Relaxed structures: Sc2Ni3Sn2

In Sc2Ni3Sn2, a fraction x of the Sn atoms was replaced by Ge. Every composition used one cell of 14 atoms with 4 of these sites, and the atoms and the lattice relaxed.

Sc2Ni3Sn2 (Cm), relaxed in r2SCAN (VASP):
{"group": "Cm", "cell": {"a": 7.566, "b": 4.363, "c": 7.546, "beta": 109.58}, "sites": [["Ni", "2a", 0.1272, 0, 0.3815], ["Ni", "2a", 0.3763, 0.5, 0.6308], ["Ni", "2a", 0.3817, 0, 0.1433], ["Sc", "2a", 0.0003, 0, 0.0001], ["Sc", "2a", 0.0077, 0.5, 0.5239], ["Sn", "2a", 0.2525, 0.5, 0.2567], ["Sn", "2a", 0.2543, 0, 0.764]]}

Sc2Ni3Sn2 (Cm), relaxed in PBEsol (VASP):
{"group": "Cm", "cell": {"a": 7.514, "b": 4.333, "c": 7.485, "beta": 109.6}, "sites": [["Ni", "2a", 0.1276, 0, 0.3825], ["Ni", "2a", 0.3759, 0.5, 0.6296], ["Ni", "2a", 0.3817, 0, 0.1436], ["Sc", "2a", 0.0003, 0, 0.0001], ["Sc", "2a", 0.0078, 0.5, 0.5243], ["Sn", "2a", 0.2521, 0.5, 0.2552], ["Sn", "2a", 0.2547, 0, 0.765]]}

Sc2Ni3Sn2 (Cm), relaxed in BEEF-vdW (VASP):
{"group": "Cm", "cell": {"a": 7.647, "b": 4.41, "c": 7.622, "beta": 109.59}, "sites": [["Ni", "2a", 0.1278, 0, 0.3833], ["Ni", "2a", 0.3762, 0.5, 0.6301], ["Ni", "2a", 0.3813, 0, 0.1426], ["Sc", "2a", 0.0005, 0, 0.0008], ["Sc", "2a", 0.0075, 0.5, 0.5234], ["Sn", "2a", 0.2519, 0.5, 0.255], ["Sn", "2a", 0.2548, 0, 0.7652]]}

Sc4Ni6Sn3Ge (Pm), relaxed in PBEsol (VASP):
{"group": "Pm", "cell": {"a": 7.435, "b": 4.265, "c": 7.464, "beta": 109.66}, "sites": [["Ge", "1a", 0.2453, 0, 0.7369], ["Ni", "1a", 0.1277, 0, 0.3781], ["Ni", "1a", 0.6013, 0, 0.853], ["Ni", "1a", 0.8875, 0, 0.6194], ["Ni", "1b", 0.1223, 0.5, 0.8465], ["Ni", "1b", 0.3654, 0.5, 0.6296], ["Ni", "1b", 0.6255, 0.5, 0.3694], ["Sc", "1a", 0.0059, 0, 0.9964], ["Sc", "1a", 0.4941, 0, 0.4801], ["Sc", "1b", 0.4911, 0.5, 0.9977], ["Sc", "1b", 0.9944, 0.5, 0.4777], ["Sn", "1a", 0.7459, 0, 0.2316], ["Sn", "1b", 0.2461, 0.5, 0.2373], ["Sn", "1b", 0.7473, 0.5, 0.7457]]}

Sc4Ni6Sn3Ge (Pm), relaxed in BEEF-vdW (VASP):
{"group": "Pm", "cell": {"a": 7.565, "b": 4.342, "c": 7.596, "beta": 109.64}, "sites": [["Ge", "1a", 0.2452, 0, 0.7369], ["Ni", "1a", 0.1274, 0, 0.3775], ["Ni", "1a", 0.6018, 0, 0.8541], ["Ni", "1a", 0.8865, 0, 0.6185], ["Ni", "1b", 0.1228, 0.5, 0.8481], ["Ni", "1b", 0.3656, 0.5, 0.6283], ["Ni", "1b", 0.6252, 0.5, 0.3692], ["Sc", "1a", 0.006, 0, 0.9955], ["Sc", "1a", 0.4941, 0, 0.481], ["Sc", "1b", 0.4907, 0.5, 0.9969], ["Sc", "1b", 0.995, 0.5, 0.479], ["Sn", "1a", 0.746, 0, 0.2315], ["Sn", "1b", 0.2458, 0.5, 0.2369], ["Sn", "1b", 0.7476, 0.5, 0.7462]]}

Sc2Ni3SnGe (Pm), relaxed in PBEsol (VASP):
{"group": "Pm", "cell": {"a": 7.375, "b": 4.224, "c": 7.398, "beta": 110.15}, "sites": [["Ge", "1a", 0.2595, 0, 0.755], ["Ge", "1a", 0.7608, 0, 0.2544], ["Ni", "1a", 0.1377, 0, 0.3969], ["Ni", "1a", 0.3902, 0, 0.1136], ["Ni", "1a", 0.6246, 0, 0.8772], ["Ni", "1b", 0.1555, 0.5, 0.8768], ["Ni", "1b", 0.3669, 0.5, 0.6372], ["Ni", "1b", 0.6333, 0.5, 0.3675], ["Sc", "1a", 0.5225, 0, 0.5046], ["Sc", "1a", 0.9992, 0, 0.007], ["Sc", "1b", 0.5353, 0.5, 0.0107], ["Sc", "1b", 0.9931, 0.5, 0.4945], ["Sn", "1b", 0.2556, 0.5, 0.2527], ["Sn", "1b", 0.7663, 0.5, 0.7521]]}

Sc2Ni3SnGe (Pm), relaxed in BEEF-vdW (VASP):
{"group": "Pm", "cell": {"a": 7.502, "b": 4.299, "c": 7.525, "beta": 110.15}, "sites": [["Ge", "1a", 0.2592, 0, 0.7549], ["Ge", "1a", 0.7607, 0, 0.2546], ["Ni", "1a", 0.1369, 0, 0.3964], ["Ni", "1a", 0.3902, 0, 0.1138], ["Ni", "1a", 0.6253, 0, 0.8772], ["Ni", "1b", 0.1547, 0.5, 0.8762], ["Ni", "1b", 0.3685, 0.5, 0.6372], ["Ni", "1b", 0.6335, 0.5, 0.3685], ["Sc", "1a", 0.5218, 0, 0.5044], ["Sc", "1a", 0.9996, 0, 0.0072], ["Sc", "1b", 0.5351, 0.5, 0.0109], ["Sc", "1b", 0.9934, 0.5, 0.4943], ["Sn", "1b", 0.255, 0.5, 0.2523], ["Sn", "1b", 0.7668, 0.5, 0.7524]]}

Sc4Ni6SnGe3 (Pm), relaxed in PBEsol (VASP):
{"group": "Pm", "cell": {"a": 7.262, "b": 4.167, "c": 7.344, "beta": 109.37}, "sites": [["Ge", "1a", 0.2447, 0, 0.7402], ["Ge", "1a", 0.7475, 0, 0.2441], ["Ge", "1b", 0.7458, 0.5, 0.7365], ["Ni", "1a", 0.1189, 0, 0.3717], ["Ni", "1a", 0.6108, 0, 0.8472], ["Ni", "1a", 0.8781, 0, 0.6247], ["Ni", "1b", 0.1153, 0.5, 0.8439], ["Ni", "1b", 0.3746, 0.5, 0.6353], ["Ni", "1b", 0.6323, 0.5, 0.372], ["Sc", "1a", 0.4954, 0, 0.4791], ["Sc", "1a", 0.9839, 0, 0.998], ["Sc", "1b", 0.5153, 0.5, 0.005], ["Sc", "1b", 0.9908, 0.5, 0.4725], ["Sn", "1b", 0.2465, 0.5, 0.2292]]}

Sc4Ni6SnGe3 (Pm), relaxed in BEEF-vdW (VASP):
{"group": "Pm", "cell": {"a": 7.392, "b": 4.238, "c": 7.466, "beta": 109.45}, "sites": [["Ge", "1a", 0.2449, 0, 0.7409], ["Ge", "1a", 0.7472, 0, 0.2433], ["Ge", "1b", 0.7461, 0.5, 0.7373], ["Ni", "1a", 0.1193, 0, 0.3715], ["Ni", "1a", 0.6108, 0, 0.849], ["Ni", "1a", 0.8783, 0, 0.6237], ["Ni", "1b", 0.1156, 0.5, 0.8448], ["Ni", "1b", 0.374, 0.5, 0.6334], ["Ni", "1b", 0.6318, 0.5, 0.3718], ["Sc", "1a", 0.4963, 0, 0.4801], ["Sc", "1a", 0.9832, 0, 0.9972], ["Sc", "1b", 0.5152, 0.5, 0.0045], ["Sc", "1b", 0.9905, 0.5, 0.4727], ["Sn", "1b", 0.2465, 0.5, 0.2291]]}

Sc2Ni3Ge2 (Cm), relaxed in r2SCAN (VASP):
{"group": "Cm", "cell": {"a": 7.225, "b": 4.148, "c": 7.313, "beta": 109.39}, "sites": [["Ge", "2a", 0.2525, 0, 0.76], ["Ge", "2a", 0.2549, 0.5, 0.2617], ["Ni", "2a", 0.1236, 0, 0.3674], ["Ni", "2a", 0.3753, 0.5, 0.6338], ["Ni", "2a", 0.3857, 0, 0.1534], ["Sc", "2a", 0.0095, 0.5, 0.5315], ["Sc", "2a", 0.4986, 0.5, 0.9925]]}

Sc2Ni3Ge2 (Cm), relaxed in PBEsol (VASP):
{"group": "Cm", "cell": {"a": 7.195, "b": 4.135, "c": 7.234, "beta": 109.49}, "sites": [["Ge", "2a", 0.2532, 0, 0.7619], ["Ge", "2a", 0.254, 0.5, 0.2594], ["Ni", "2a", 0.1247, 0, 0.3721], ["Ni", "2a", 0.3749, 0.5, 0.6306], ["Ni", "2a", 0.3848, 0, 0.1511], ["Sc", "2a", 0.0098, 0.5, 0.5321], ["Sc", "2a", 0.4987, 0.5, 0.9932]]}

Sc2Ni3Ge2 (Cm), relaxed in BEEF-vdW (VASP):
{"group": "Cm", "cell": {"a": 7.319, "b": 4.206, "c": 7.348, "beta": 109.52}, "sites": [["Ge", "2a", 0.2535, 0, 0.7624], ["Ge", "2a", 0.2537, 0.5, 0.2587], ["Ni", "2a", 0.1251, 0, 0.3733], ["Ni", "2a", 0.3748, 0.5, 0.6304], ["Ni", "2a", 0.3844, 0, 0.1499], ["Sc", "2a", 0.0098, 0.5, 0.532], ["Sc", "2a", 0.4988, 0.5, 0.9935]]}
